Relaxed structures: Pnma PbCl2(001) on Fd-3m Si(111)

3 cells of PbCl2(001) on 8 of Si(111), with [100] along [10-1]; the film is strained by +1.5% and −2.0% in the plane and +0.7% along its normal. The learned potential PET-MAD placed the film on the substrate, for up to three pairs of terminations. DFT then relaxed up to 6 Å on each side of the interface, with the rest of the substrate held and the rest of the film rigid, and the same atoms of each slab alone.

The interface (48 Cl, 8 H, 24 Pb and 128 Si atoms), relaxed in r2SCAN+rVV10:
208
Lattice="7.6806 0 0 0 13.3032 0 0 0 57.6" pbc="T T F"
H 0.012 0.006 6.973
H 3.852 0.006 6.973
H 1.932 3.332 6.973
H 5.772 3.332 6.973
H 0.012 6.657 6.973
H 3.852 6.657 6.973
H 1.932 9.983 6.973
H 5.772 9.983 6.973
Si 0.009 0.004 8.467
Si 3.849 0.004 8.467
Si 1.929 3.33 8.467
Si 5.769 3.33 8.467
Si 0.009 6.655 8.467
Si 3.849 6.655 8.467
Si 1.929 9.981 8.467
Si 5.769 9.981 8.467
Si 1.928 1.111 9.223
Si 5.768 1.111 9.223
Si 0.008 4.437 9.223
Si 3.848 4.437 9.223
Si 1.928 7.763 9.223
Si 5.768 7.763 9.223
Si 0.008 11.088 9.223
Si 3.848 11.088 9.223
Si 1.929 1.112 11.572
Si 5.77 1.112 11.572
Si 0.009 4.438 11.572
Si 3.85 4.438 11.572
Si 1.929 7.764 11.572
Si 5.77 7.764 11.572
Si 0.009 11.09 11.572
Si 3.85 11.09 11.572
Si 0.01 2.22 12.351
Si 3.85 2.22 12.351
Si 1.93 5.546 12.351
Si 5.77 5.546 12.351
Si 0.01 8.872 12.351
Si 3.85 8.872 12.351
Si 1.93 12.198 12.351
Si 5.77 12.198 12.351
Si 0 2.217 14.698
Si 3.84 2.217 14.698
Si 1.92 5.543 14.698
Si 5.76 5.543 14.698
Si 0 8.869 14.698
Si 3.84 8.869 14.698
Si 1.92 12.195 14.698
Si 5.76 12.195 14.698
Si 0 0 15.482
Si 3.84 0 15.482
Si 1.92 3.326 15.482
Si 5.76 3.326 15.482
Si 0 6.652 15.482
Si 3.84 6.652 15.482
Si 1.92 9.977 15.482
Si 5.76 9.977 15.482
Si 0 0 17.834
Si 3.84 0 17.834
Si 1.92 3.326 17.834
Si 5.76 3.326 17.834
Si 0 6.652 17.834
Si 3.84 6.652 17.834
Si 1.92 9.977 17.834
Si 5.76 9.977 17.834
Si 1.92 1.109 18.618
Si 5.76 1.109 18.618
Si 0 4.434 18.618
Si 3.84 4.434 18.618
Si 1.92 7.76 18.618
Si 5.76 7.76 18.618
Si 0 11.086 18.618
Si 3.84 11.086 18.618
Si 1.92 1.109 20.97
Si 5.76 1.109 20.97
Si 0 4.434 20.97
Si 3.84 4.434 20.97
Si 1.92 7.76 20.97
Si 5.76 7.76 20.97
Si 0 11.086 20.97
Si 3.84 11.086 20.97
Si 0 2.217 21.753
Si 3.84 2.217 21.753
Si 1.92 5.543 21.753
Si 5.76 5.543 21.753
Si 0 8.869 21.753
Si 3.84 8.869 21.753
Si 1.92 12.195 21.753
Si 5.76 12.195 21.753
Si 0 2.217 24.105
Si 3.84 2.217 24.105
Si 1.92 5.543 24.105
Si 5.76 5.543 24.105
Si 0 8.869 24.105
Si 3.84 8.869 24.105
Si 1.92 12.195 24.105
Si 5.76 12.195 24.105
Si 0 0 24.889
Si 3.84 0 24.889
Si 1.92 3.326 24.889
Si 5.76 3.326 24.889
Si 0 6.652 24.889
Si 3.84 6.652 24.889
Si 1.92 9.977 24.889
Si 5.76 9.977 24.889
Si 0.029 0.006 27.247
Si 3.854 0.019 27.238
Si 3.846 6.645 27.238
Si 7.674 6.628 27.245
Si 1.902 9.962 27.237
Si 5.766 9.998 27.24
Si 1.889 3.338 27.26
Si 5.773 3.309 27.269
Si 1.944 1.122 28.048
Si 3.835 4.426 28.017
Si 1.914 7.737 28.009
Si 5.766 7.777 27.996
Si 3.819 11.093 27.963
Si 5.792 1.084 28.07
Si 7.655 4.446 28.131
Si 0.007 11.097 28.058
Si 3.75 11.113 30.284
Si 1.863 1.132 30.402
Si 5.945 1.139 30.449
Si 3.78 4.454 30.38
Si 1.987 7.71 30.358
Si 5.726 7.811 30.351
Si 0.059 11.115 30.445
Si 0.036 4.358 30.533
Si 3.905 2.176 30.972
Si 5.735 5.575 31.043
Si 0.045 8.842 31.041
Si 5.705 12.147 31.03
Si 3.829 8.949 31.166
Si 1.955 12.247 31.292
Si 1.915 5.551 31.358
Si 0.095 2.212 31.539
Cl 5.342 11.684 33.139
Cl 4.089 2.171 33.164
Cl 5.22 5.983 33.216
Cl 0.133 8.729 33.204
Pb 3.144 8.199 33.758
Pb 2.685 12.802 34.016
Pb 2.485 4.548 34.071
Cl 7.423 4.05 34.538
Cl 7.637 13.208 34.604
Cl 2.175 10.414 35.453
Cl 5.187 8.714 35.934
Cl 2.149 2.015 36.134
Cl 1.811 6.495 36.126
Pb 7.095 1.964 36.33
Pb 6.623 6.166 36.256
Pb 6.862 11.057 36.32
Cl 4.847 12.847 36.739
Cl 4.685 4.279 36.804
Cl 0.873 12.908 38.308
Cl 0.855 4.139 38.432
Cl 0.892 8.678 38.433
Pb 2.883 1.912 38.93
Pb 2.883 6.346 38.93
Pb 2.883 10.781 38.93
Cl 5.981 1.92 39.124
Cl 5.981 6.354 39.124
Cl 5.981 10.788 39.124
Cl 3.809 4.132 40.512
Cl 3.809 8.567 40.512
Cl 3.809 13.001 40.512
Pb 6.909 4.14 40.702
Pb 6.909 8.574 40.702
Pb 6.909 13.009 40.702
Cl 1.216 1.927 41.276
Cl 1.216 6.362 41.276
Cl 1.216 10.796 41.276
Cl 5.056 1.923 42.914
Cl 5.056 6.358 42.914
Cl 5.056 10.792 42.914
Pb 3.068 4.132 43.489
Pb 3.068 8.567 43.489
Pb 3.068 13.001 43.489
Cl 7.646 4.136 43.682
Cl 7.646 8.57 43.682
Cl 7.646 13.005 43.682
Cl 2.136 1.915 45.068
Cl 2.136 6.349 45.068
Cl 2.136 10.784 45.068
Pb 6.72 1.914 45.262
Pb 6.72 6.349 45.262
Pb 6.72 10.783 45.262
Cl 4.745 4.136 45.822
Cl 4.745 8.571 45.822
Cl 4.745 13.005 45.822
Cl 0.789 4.132 47.47
Cl 0.789 8.566 47.47
Cl 0.789 13.001 47.47
Cl 5.841 1.918 48.237
Cl 5.841 6.352 48.237
Cl 5.841 10.786 48.237
Pb 2.858 1.917 48.252
Pb 2.858 6.352 48.252
Pb 2.858 10.786 48.252
Pb 6.905 4.137 49.694
Pb 6.905 8.571 49.694
Pb 6.905 13.005 49.694
Cl 3.692 4.133 49.821
Cl 3.692 8.568 49.821
Cl 3.692 13.002 49.821
Cl 0.969 1.918 50.438
Cl 0.969 6.352 50.438
Cl 0.969 10.787 50.438

The strained slab of Pnma PbCl2(001) alone (48 Cl and 24 Pb atoms), relaxed in r2SCAN+rVV10:
72
Lattice="7.6806 0 0 0 13.3032 0 0 0 30.24" pbc="T T F"
Cl 4.774 1.917 6.784
Cl 4.775 6.353 6.781
Cl 4.775 10.784 6.783
Cl 7.496 4.132 7.404
Cl 7.497 8.566 7.403
Cl 7.495 13.001 7.402
Pb 3.033 4.137 7.522
Pb 3.03 8.57 7.525
Pb 3.033 13.004 7.525
Cl 1.967 1.915 8.976
Pb 6.665 1.916 8.976
Cl 1.966 6.35 8.976
Pb 6.662 6.349 8.975
Cl 1.965 10.786 8.977
Pb 6.662 10.784 8.976
Cl 4.589 4.131 9.743
Cl 4.59 8.565 9.745
Cl 4.593 13.002 9.743
Cl 0.85 4.132 11.392
Cl 0.848 8.568 11.392
Cl 0.849 13.001 11.392
Pb 2.826 1.907 11.95
Pb 2.826 6.342 11.95
Pb 2.826 10.776 11.95
Cl 5.924 1.915 12.145
Cl 5.924 6.349 12.145
Cl 5.924 10.784 12.145
Cl 3.752 4.128 13.532
Cl 3.752 8.562 13.532
Cl 3.752 12.996 13.532
Pb 6.852 4.135 13.722
Pb 6.852 8.569 13.722
Pb 6.852 13.004 13.722
Cl 1.159 1.922 14.297
Cl 1.159 6.357 14.297
Cl 1.159 10.791 14.297
Cl 4.999 1.919 15.935
Cl 4.999 6.353 15.935
Cl 4.999 10.787 15.935
Pb 3.011 4.127 16.51
Pb 3.011 8.562 16.51
Pb 3.011 12.996 16.51
Cl 7.589 4.131 16.703
Cl 7.589 8.566 16.703
Cl 7.589 13 16.703
Cl 2.079 1.91 18.088
Cl 2.079 6.344 18.088
Cl 2.079 10.779 18.088
Pb 6.663 1.909 18.283
Pb 6.663 6.344 18.283
Pb 6.663 10.778 18.283
Cl 4.688 4.132 18.842
Cl 4.688 8.566 18.842
Cl 4.688 13 18.842
Cl 0.732 4.127 20.491
Cl 0.732 8.562 20.491
Cl 0.732 12.996 20.491
Pb 2.801 1.912 21.273
Cl 5.784 1.913 21.257
Pb 2.801 6.347 21.273
Cl 5.784 6.347 21.257
Pb 2.801 10.781 21.273
Cl 5.784 10.781 21.257
Pb 6.848 4.132 22.715
Pb 6.848 8.566 22.715
Pb 6.848 13.001 22.715
Cl 3.635 4.129 22.842
Cl 3.635 8.563 22.842
Cl 3.635 12.997 22.842
Cl 0.912 1.913 23.459
Cl 0.912 6.348 23.459
Cl 0.912 10.782 23.459
